Relaxed point defects in BeRb2O2 (P21/c)

Each is one defect in a periodic cell, named by the atoms that it adds and removes. Nearby atoms may have rearranged, and its site needn't be the most stable one. Unless it was free, the lattice is the bulk crystal's, which may come from another functional.

O in place of one Rb atom (Be16O33Rb31, charge -3), relaxed in r2SCAN:
80
Lattice="-10.2367 0 -5.4861 2.57 0 -11.4567 1.285 -11.0381 -5.7283" pbc="T T T"
Be -6.375 -5.955 -19.221
Rb -5.053 -9.417 -18.69
O -5.749 -6.63 -18.068
O -2.183 -9.997 -17.931
Rb -2.849 -7.053 -17.791
Be -1.287 -10.453 -16.689
Be -7.062 -10.586 -16.555
Rb -6.789 -4.135 -16.504
O -7.54 -1.229 -16.375
Rb 0.154 -6.759 -16.121
O -0.259 -9.734 -15.905
O -6.072 -9.822 -15.746
Rb -5.529 -7.098 -15.502
O -4.248 -4.305 -15.482
Rb -4.644 -1.474 -15.529
Rb 2.307 -9.267 -15.182
Rb -3.236 -9.397 -14.869
O -2.751 -6.585 -14.855
O 2.83 -6.478 -14.843
Be -3.273 -5.1 -14.702
Be -1.774 -6.112 -13.688
Be -7.559 -5.993 -13.616
Rb -7.78 -1.757 -13.584
O -2.376 -4.627 -13.466
Rb -1.977 -1.651 -13.489
O -8.093 -4.531 -13.318
Rb -0.53 -9.647 -12.989
O -6.527 -6.8 -12.912
O -0.716 -6.814 -12.95
Rb -6.165 -9.645 -12.808
Rb -5.275 -3.967 -12.722
O 0.571 -1.291 -12.714
O -5.152 -1.143 -12.694
Rb 0.458 -4.147 -12.642
O 2.46 -10.281 -12.478
Rb 1.889 -7.47 -12.11
O -3.372 -9.946 -12.026
Be 1.727 -0.68 -12.036
Be -4.094 -0.406 -11.965
Rb -3.911 -7.107 -11.946
Be -8.261 -10.793 -10.779
Be -2.464 -10.403 -10.769
Rb -8.049 -7.564 -10.719
Rb -2.525 -3.89 -10.703
O -3.198 -0.862 -10.713
O -9.034 -0.936 -10.49
Rb -7.789 -4.39 -10.449
O -1.304 -9.749 -10.124
Rb -0.968 -6.889 -10.06
O -7.234 -10.068 -10.003
O -5.169 -3.978 -9.859
Rb -6.062 -1.408 -9.933
Rb -0.399 -1.416 -9.856
O 0.169 -4.126 -9.781
O 1.901 -6.297 -9.488
O -3.516 -6.113 -9.381
Be -4.979 -5.46 -9.406
Rb -4.713 -8.835 -9.167
O -6.165 -6.391 -9.108
Be 1.24 -4.885 -9.107
Rb 1.258 -9.11 -9.044
Be -2.955 -5.96 -7.887
O -9.235 -4.38 -7.9
Rb -3.441 -2.272 -7.934
Rb -8.873 -1.671 -7.805
O -1.794 -6.838 -7.409
Rb -1.708 -9.501 -7.257
Rb -6.431 -4.108 -7.102
O -3.647 -4.918 -6.965
O -0.71 -1.291 -7.038
O -6.111 -1.188 -6.983
Rb -0.658 -4.25 -6.771
O 1.11 -10.271 -6.516
Be 0.401 -0.599 -6.343
Be -5.176 -0.407 -6.121
O -4.405 -0.8 -4.789
Rb -3.894 -3.628 -4.713
Rb -1.5 -1.391 -4.141
O -1.29 -4.211 -3.975
Be -0.152 -4.931 -3.367

O in place of one Rb atom (Be16O33Rb31, charge -2, atomic moments summing to 0.8 μB), relaxed in r2SCAN:
80
Lattice="-10.2367 0 -5.4861 2.57 0 -11.4567 1.285 -11.0381 -5.7283" pbc="T T T"
Be -6.674 -5.987 -19.554
O -5.928 -6.933 -18.7
Rb -4.374 -9.234 -18.339
O -1.623 -10.518 -17.944
Be -0.963 -10.691 -16.511
Be -6.802 -10.486 -16.39
Rb -7.054 -3.769 -16.305
Rb -0.323 -7.066 -16.185
O -7.409 -0.977 -16.134
O 0.066 -9.893 -15.791
O -5.707 -9.767 -15.699
Rb -5.543 -6.98 -15.732
O -4.465 -4.282 -15.398
Rb -4.555 -1.412 -15.323
Rb -3.034 -9.282 -14.96
Rb 2.797 -9.04 -14.808
O -2.933 -6.506 -14.743
Be -3.417 -5.004 -14.625
Be -1.87 -6.011 -13.674
O 2.955 -4.572 -13.732
Be -7.551 -6.048 -13.574
Rb -1.754 -1.707 -13.577
O -2.412 -4.514 -13.476
O -8.068 -4.539 -13.425
Rb -7.418 -1.489 -13.326
Rb -0.318 -9.61 -12.966
O -0.804 -6.775 -12.978
Rb -6.144 -9.673 -12.8
O -6.574 -6.835 -12.793
Rb 0.369 -4.098 -12.766
O 0.913 -1.253 -12.667
Rb -5.327 -4.197 -12.431
O -4.907 -1.397 -12.365
O -3.212 -10.159 -12.137
O 2.501 -10.107 -12.146
Rb -3.877 -7.359 -12.083
Rb 1.788 -7.198 -11.982
Be 1.957 -0.525 -11.908
Be -3.791 -0.689 -11.705
Be -2.379 -10.51 -10.808
Rb -2.459 -3.774 -10.653
Rb -8.472 -3.706 -10.703
Be -8.107 -10.54 -10.59
O -8.772 -0.852 -10.277
O -3.065 -0.938 -10.295
O -1.322 -9.761 -10.082
Rb -1.177 -6.916 -10.087
Rb -6.839 -6.942 -9.908
O 0.18 -4.296 -9.891
O -7.131 -9.799 -9.757
O -4.005 -6.123 -9.655
Rb 0 -1.466 -9.702
O -6.009 -4.212 -9.618
Rb -5.887 -1.458 -9.548
O 1.708 -6.531 -9.257
Rb 1.282 -9.406 -9.219
Be 1.198 -5.023 -9.103
Be -4.707 -4.795 -9.142
Rb -4.246 -8.945 -8.885
Be -3.53 -6.06 -7.986
O -3.76 -4.367 -7.941
Rb -3.081 -1.662 -7.651
Rb -8.767 -1.915 -7.621
O -2.202 -6.814 -7.503
Rb -1.585 -9.659 -7.118
Rb -1.031 -4.252 -7.066
O -4.558 -6.884 -7.028
Rb -6.614 -4.868 -6.833
O -0.367 -1.343 -6.843
O -6.277 -1.266 -6.677
Rb 0.622 -7.321 -6.52
O 1.285 -10.102 -6.4
Be 0.618 -0.515 -6.105
Be -5.182 -0.518 -6.027
Rb -4.15 -3.78 -5.113
O -4.281 -0.906 -4.773
O -1.573 -4.252 -4.268
O 0.385 -6.225 -4.062
Rb -1.439 -1.507 -4.083
Be -0.44 -4.939 -3.624

O in place of one Be atom (Be15O33Rb32, charge -2), loosely relaxed in r2SCAN:
80
Lattice="-10.2367 0 -5.4861 2.57 0 -11.4567 1.285 -11.0381 -5.7283" pbc="T T T"
Be -6.219 -5.952 -19.292
O -6.874 -4.529 -19.05
Rb -4.831 -9.491 -18.726
O -5.177 -6.641 -18.494
O -2.073 -10.11 -17.857
Rb -2.527 -7.217 -17.692
Be -6.913 -10.561 -16.627
Be -1.204 -10.523 -16.587
Rb -6.881 -3.976 -16.254
O -0.096 -9.818 -15.9
O -5.942 -9.716 -15.887
Rb 0.321 -7.046 -15.811
Rb -5.521 -6.99 -15.66
Rb -5.131 -0.94 -15.607
Rb 2.769 -9.793 -15.451
O -4.265 -4.223 -15.289
Rb -3.291 -9.366 -14.888
O -2.647 -6.498 -14.949
Be -3.277 -5.07 -14.581
Be -1.743 -6.14 -13.667
Rb -2.318 -1.804 -13.704
Be -7.588 -6.023 -13.626
Rb -7.744 -1.83 -13.493
O -2.447 -4.763 -13.261
O -8.313 -4.673 -13.195
Rb -0.375 -9.675 -13.096
O -0.604 -6.853 -13.05
O -6.546 -6.786 -12.905
Rb -6.516 -9.668 -12.586
O 0.238 -1.438 -12.557
O 2.493 -10.288 -12.482
Rb -5.352 -4.069 -12.54
Rb 0.48 -4.137 -12.543
O -5.108 -1.227 -12.547
Rb 2.077 -7.451 -12.297
O -3.206 -10.163 -12.238
Be 1.622 -0.872 -12.057
Rb -3.967 -7.397 -12.006
Be -4.067 -0.461 -11.801
Be -2.357 -10.549 -10.943
O 2.328 -1.458 -10.781
Rb -2.574 -3.707 -10.71
Rb -8.362 -3.706 -10.49
O -8.847 -0.924 -10.487
O -3.266 -0.835 -10.461
O -1.313 -9.774 -10.223
Rb -1.026 -6.942 -10.224
O -7.542 -9.323 -10.052
Rb -6.767 -6.693 -9.936
O -6.076 -9.233 -9.848
Rb -0.351 -1.542 -9.804
Rb -6.046 -1.323 -9.675
O -0.088 -4.339 -9.64
O -5.619 -4.073 -9.565
O 1.866 -6.333 -9.498
Rb 1.32 -9.295 -9.418
O -3.763 -6.133 -9.427
Be 1.08 -5.008 -9.039
Rb -3.79 -8.931 -8.946
Be -4.551 -4.856 -8.899
Be -3.038 -5.972 -8.01
Rb -3.269 -1.784 -7.759
Rb -8.916 -1.709 -7.657
O -3.8 -4.658 -7.497
O -2.079 -6.871 -7.317
O 0.978 -10.683 -7.118
Rb -1.565 -9.805 -7.14
Rb -0.884 -4.137 -6.876
O -0.638 -1.347 -6.882
O -6.348 -1.174 -6.787
Rb -6.561 -3.98 -6.714
Rb 0.738 -7.392 -6.36
Be 0.481 -0.603 -6.269
Be -5.237 -0.475 -6.102
O -4.305 -0.924 -4.884
Rb -3.792 -3.787 -4.791
O -1.19 -4.287 -4.048
Rb -1.508 -1.339 -3.88
O 0.572 -6.42 -3.617
Be -0.116 -5.001 -3.328

O in place of one Be atom (Be15O33Rb32, charge -1, atomic moments summing to 0.8 μB), loosely relaxed in r2SCAN:
80
Lattice="-10.2367 0 -5.4861 2.57 0 -11.4567 1.285 -11.0381 -5.7283" pbc="T T T"
Be -6.215 -5.992 -19.304
O -6.889 -4.573 -19.035
Rb -4.859 -9.525 -18.678
O -5.155 -6.686 -18.536
O -2.062 -10.107 -17.857
Rb -2.534 -7.202 -17.681
Be -6.928 -10.53 -16.559
Be -1.202 -10.544 -16.584
Rb -6.934 -3.953 -16.237
O -0.095 -9.852 -15.881
O -5.915 -9.717 -15.844
Rb 0.31 -7.054 -15.813
Rb -5.513 -6.964 -15.674
Rb -5.102 -1.025 -15.594
Rb 2.709 -9.698 -15.296
O -4.28 -4.217 -15.312
Rb -3.263 -9.355 -14.891
O -2.657 -6.485 -14.941
Be -3.28 -5.046 -14.601
Be -1.738 -6.108 -13.68
Rb -2.25 -1.799 -13.72
Be -7.578 -6.044 -13.609
Rb -7.772 -1.834 -13.428
O -2.412 -4.703 -13.309
O -8.312 -4.691 -13.199
Rb -0.391 -9.663 -13.062
O -0.618 -6.834 -13.041
O -6.512 -6.782 -12.897
Rb -6.394 -9.652 -12.76
O 0.543 -1.342 -12.655
Rb -5.35 -4.055 -12.557
Rb 0.462 -4.108 -12.605
O -5.088 -1.217 -12.59
O 2.487 -10.242 -12.414
Rb 2.048 -7.398 -12.255
O -3.268 -10.16 -12.211
Rb -3.925 -7.348 -12.045
Be 1.755 -0.742 -11.895
Be -4.047 -0.475 -11.827
Be -2.404 -10.584 -10.938
Rb -2.586 -3.766 -10.708
O 2.368 -1.366 -10.634
Rb -8.393 -3.693 -10.488
O -3.234 -0.877 -10.505
O -8.906 -0.872 -10.406
O -1.372 -9.821 -10.182
Rb -1.029 -6.945 -10.211
O -7.561 -9.357 -10.119
O -6.163 -9.299 -9.968
Rb -6.759 -6.666 -9.984
Rb -0.331 -1.551 -9.818
O -0.042 -4.352 -9.692
Rb -6.042 -1.346 -9.685
O -5.635 -4.085 -9.585
O 1.86 -6.387 -9.467
Rb 1.257 -9.319 -9.379
O -3.798 -6.163 -9.435
Rb -3.865 -8.929 -8.977
Be 1.093 -5.041 -9.045
Be -4.567 -4.865 -8.917
Be -3.061 -5.99 -8.026
Rb -3.248 -1.787 -7.774
Rb -9.01 -1.721 -7.638
O -3.79 -4.651 -7.537
O -2.11 -6.896 -7.332
Rb -1.591 -9.776 -7.095
Rb -0.887 -4.163 -6.91
O -0.586 -1.344 -6.906
O 1.047 -10.445 -6.805
O -6.402 -1.182 -6.811
Rb -6.593 -3.989 -6.748
Rb 0.745 -7.401 -6.354
Be 0.483 -0.567 -6.241
Be -5.271 -0.509 -6.129
O -4.314 -0.989 -4.94
Rb -3.804 -3.849 -4.84
O -1.178 -4.313 -4.065
Rb -1.533 -1.433 -4.03
O 0.568 -6.455 -3.621
Be -0.114 -5.036 -3.333

O in place of one Be atom (Be15O33Rb32, charge +1, atomic moments summing to 0.8 μB), relaxed in r2SCAN:
80
Lattice="-10.2367 0 -5.4861 2.57 0 -11.4567 1.285 -11.0381 -5.7283" pbc="T T T"
O -4.795 -10.257 -20.795
Be -6.222 -6.036 -19.371
O -6.935 -4.667 -18.966
O -5.16 -6.807 -18.675
Rb -4.844 -9.532 -18.234
O -1.971 -10.099 -17.795
Rb -2.486 -7.189 -17.696
Be -6.913 -10.617 -16.457
Be -1.071 -10.487 -16.526
Rb -7.011 -3.808 -16.29
O -7.464 -0.729 -16.287
O 0.03 -9.76 -15.857
Rb 0.291 -6.959 -15.806
O -5.901 -9.851 -15.685
Rb -5.555 -6.98 -15.709
O -4.4 -4.362 -15.432
Rb -4.541 -1.63 -15.42
Rb 2.761 -9.32 -15.13
O -2.67 -6.492 -14.959
Rb -3.22 -9.357 -14.851
Be -3.318 -5.058 -14.694
Be -7.553 -5.975 -13.652
Be -1.775 -6.041 -13.713
Rb -1.855 -1.716 -13.477
O -2.427 -4.599 -13.444
O -8.168 -4.527 -13.357
Rb -7.501 -1.592 -13.38
Rb -0.404 -9.612 -13.003
O -0.707 -6.766 -12.984
Rb -6.348 -9.663 -12.912
O -6.575 -6.784 -12.872
Rb 0.424 -4.116 -12.673
Rb -5.325 -4.126 -12.576
O -4.878 -1.296 -12.493
O 0.78 -1.295 -12.508
O 2.502 -10.197 -12.289
Rb 1.96 -7.227 -12.254
O -3.406 -10.13 -12.146
Rb -3.843 -7.282 -12.04
Be -3.876 -0.496 -11.745
Be -2.513 -10.507 -10.878
Rb -2.589 -3.727 -10.659
O -7.683 -10.71 -10.617
Rb -8.321 -3.828 -10.606
O -8.828 -1.009 -10.472
O -3.035 -0.857 -10.441
O -1.486 -9.721 -10.162
Rb -1.091 -6.882 -10.119
Rb -6.808 -6.983 -9.995
O 0.056 -4.211 -9.797
O -5.705 -4.338 -9.714
Rb -5.966 -1.498 -9.679
Rb -0.172 -1.388 -9.735
Rb 1.248 -9.185 -9.552
O 1.849 -6.334 -9.486
O -3.965 -6.471 -9.261
Rb -4.511 -9.342 -9.092
Be 1.163 -4.931 -9.125
Be -4.629 -5.044 -8.976
Be -3.089 -6.019 -7.994
O -3.758 -4.597 -7.712
Rb -8.985 -1.77 -7.725
Rb -3.221 -1.737 -7.739
Rb -1.778 -9.526 -7.292
O -2.036 -6.734 -7.24
O 0.955 -10.089 -7.061
Rb -0.856 -4.066 -6.958
Rb -6.61 -4.114 -6.861
O -0.625 -1.248 -6.892
O -6.36 -1.293 -6.799
Rb 0.622 -7.245 -6.544
Be 0.514 -0.569 -6.239
Be -5.31 -0.521 -6.097
Rb -3.805 -3.808 -4.916
O -4.425 -0.904 -4.807
Rb -1.513 -1.346 -4.055
O -1.162 -4.221 -4.036
O 0.615 -6.378 -3.754
Be -0.097 -4.99 -3.351
Be -0.741 -0.324 -0.649

Be in place of one O atom (Be17O31Rb32, charge -2, atomic moments summing to 1.1 μB), relaxed in r2SCAN:
80
Lattice="-10.2367 0 -5.4861 2.57 0 -11.4567 1.285 -11.0381 -5.7283" pbc="T T T"
Be -6.327 -5.874 -19.201
Rb -4.946 -9.438 -18.415
O -5.378 -6.507 -18.258
O -2.162 -9.967 -17.708
Rb -2.635 -7.11 -17.713
Be -1.238 -10.51 -16.536
Be -6.921 -10.528 -16.407
Rb -6.773 -4.135 -16.434
Rb 0.142 -6.973 -15.773
O -0.235 -9.804 -15.713
Rb -4.801 -1.361 -15.691
O -5.895 -9.793 -15.631
Rb -5.46 -7.047 -15.533
O -4.162 -4.175 -15.429
O -2.623 -6.476 -14.972
Rb -3.108 -9.302 -14.784
Rb 2.35 -9.237 -14.785
O 2.831 -6.468 -14.712
Be -3.241 -5.038 -14.661
Rb -2.336 -1.894 -13.685
Rb -7.621 -1.624 -13.671
Be -1.805 -6.12 -13.641
Be -7.475 -5.938 -13.551
O -2.468 -4.722 -13.311
O -8.242 -4.585 -13.181
Rb -5.972 -9.517 -12.854
O -0.765 -6.867 -12.909
O -6.311 -6.571 -12.895
Rb -0.389 -9.627 -12.84
Rb 0.509 -4.358 -12.591
Rb -5.27 -3.951 -12.573
O 0.029 -1.763 -12.64
O -5.056 -1.136 -12.648
Be 1.418 -1.346 -12.349
O -3.107 -10.049 -12.057
O 2.365 -10.047 -12.089
Rb 1.977 -7.337 -12.015
Rb -3.809 -7.238 -11.889
Be -4.02 -0.408 -11.873
O 2.417 -1.637 -11.154
Be -2.304 -10.487 -10.743
Rb -2.409 -3.723 -10.749
Rb -8.306 -3.642 -10.59
O -8.71 -0.985 -10.55
O -3.135 -0.929 -10.639
Be -7.66 -9.662 -10.259
O -1.273 -9.751 -9.974
Rb -0.999 -6.972 -10.008
Rb -6.773 -6.57 -9.996
Rb -0.243 -1.401 -9.847
Rb -5.888 -1.346 -9.839
O 0.056 -4.314 -9.7
O -5.455 -4.055 -9.658
O 1.965 -6.318 -9.4
O -3.755 -6.218 -9.335
Rb 1.373 -9.214 -9.077
Be 1.198 -4.964 -9.027
Rb -4.063 -9.103 -8.869
Be -4.437 -4.848 -8.938
Be -3.037 -5.995 -7.933
O -9.255 -4.327 -7.88
Rb -3.193 -1.707 -7.89
Rb -8.554 -1.612 -7.808
O -3.708 -4.596 -7.536
O -2.114 -6.885 -7.199
Rb -1.511 -9.807 -7.006
Rb -0.867 -3.93 -7.026
O -0.508 -1.219 -6.969
Rb -6.477 -3.978 -6.871
O -5.958 -1.21 -6.943
Be 0.551 -0.507 -6.221
Rb 0.471 -6.862 -6.141
Be -5.044 -0.436 -6.076
Be -10.03 -0.101 -5.593
Rb -3.742 -3.706 -4.859
O -4.235 -0.883 -4.787
O -1.104 -4.298 -4.27
Rb -1.413 -1.392 -3.962
Be -0.107 -4.936 -3.387
O -0.407 -0.15 -1.577

Be in place of one O atom (Be17O31Rb32, charge -1, atomic moments summing to 0.5 μB), loosely relaxed in r2SCAN:
80
Lattice="-10.2367 0 -5.4861 2.57 0 -11.4567 1.285 -11.0381 -5.7283" pbc="T T T"
Be -6.324 -5.916 -19.248
Rb -4.958 -9.474 -18.426
O -5.357 -6.575 -18.342
O -2.149 -10.014 -17.762
Rb -2.65 -7.146 -17.719
Be -1.221 -10.527 -16.577
O -7.755 -1.409 -16.479
Be -6.909 -10.508 -16.413
Rb -6.895 -4.051 -16.399
O -0.182 -9.812 -15.798
Rb 0.159 -6.95 -15.84
O -5.844 -9.765 -15.7
Rb -5.503 -7.007 -15.555
Rb -4.69 -1.492 -15.586
O -4.289 -4.26 -15.396
O -2.655 -6.486 -14.966
O 2.914 -6.475 -14.875
Rb -3.124 -9.296 -14.821
Rb 2.397 -9.27 -14.835
Be -3.285 -5.054 -14.656
Be -1.8 -6.108 -13.667
Be -7.534 -5.965 -13.556
Rb -2.207 -1.827 -13.594
Rb -7.675 -1.67 -13.617
O -2.45 -4.686 -13.352
O -8.249 -4.578 -13.217
O -0.728 -6.837 -12.96
Rb -6.082 -9.617 -12.949
Rb -0.405 -9.631 -12.898
O -6.457 -6.671 -12.833
Rb 0.448 -4.227 -12.665
O 0.243 -1.553 -12.674
Rb -5.311 -4.007 -12.558
O -5.077 -1.182 -12.633
Be 1.557 -1.063 -12.237
O -3.137 -10.097 -12.107
O 2.406 -10.06 -12.145
Rb 1.955 -7.286 -12.088
Rb -3.887 -7.291 -11.932
Be -4.033 -0.443 -11.874
Be -8.545 -10.982 -11.113
Be -2.33 -10.516 -10.789
Rb -2.481 -3.791 -10.726
Rb -8.385 -3.586 -10.578
O -3.126 -0.945 -10.642
O -8.787 -0.919 -10.442
Be -7.291 -9.611 -10.077
Rb -1.026 -6.955 -10.081
O -1.293 -9.771 -10.032
Rb -6.769 -6.513 -9.942
O 0.07 -4.29 -9.765
Rb -5.925 -1.351 -9.79
Rb -0.285 -1.439 -9.85
O -5.452 -4.063 -9.601
O 1.897 -6.354 -9.394
Rb 1.34 -9.234 -9.256
O -3.763 -6.238 -9.324
Be 1.168 -4.973 -9.053
Rb -4.066 -9.093 -8.924
Be -4.447 -4.878 -8.883
Be -3.011 -6.031 -7.932
O -9.345 -4.386 -7.797
Rb -8.643 -1.664 -7.75
Rb -3.22 -1.747 -7.848
O -3.716 -4.663 -7.481
O -2.015 -6.888 -7.251
O 1.07 -10.837 -7.073
Rb -1.529 -9.738 -7.072
Rb -0.872 -4.022 -7.008
O -0.474 -1.253 -6.964
O -6.051 -1.248 -6.904
Rb -6.518 -4.022 -6.83
Rb 0.634 -7.112 -6.244
Be 0.545 -0.498 -6.201
Be -5.101 -0.464 -6.082
Rb -3.791 -3.716 -4.835
O -4.28 -0.896 -4.784
O -1.147 -4.273 -4.22
Rb -1.41 -1.382 -3.957
Be -0.127 -4.961 -3.401
